Relaxed crystal structures

LaY3O6 (Ia-3), relaxed in r2SCAN:
{"group": "Ia-3", "cell": {"a": 10.801}, "sites": [["La", "8b", 0.25, 0.25, 0.25], ["Y", "24d", 0.9713, 0, 0.25], ["O", "48e", 0.3966, 0.1454, 0.3812]]}

KYO2 (R-3m), relaxed in PBEsol:
{"group": "R-3m", "cell": {"a": 3.437, "c": 18.443}, "sites": [["K", "3a", 0, 0, 0], ["Y", "3b", 0, 0, 0.5], ["O", "6c", 0, 0, 0.2289]]}
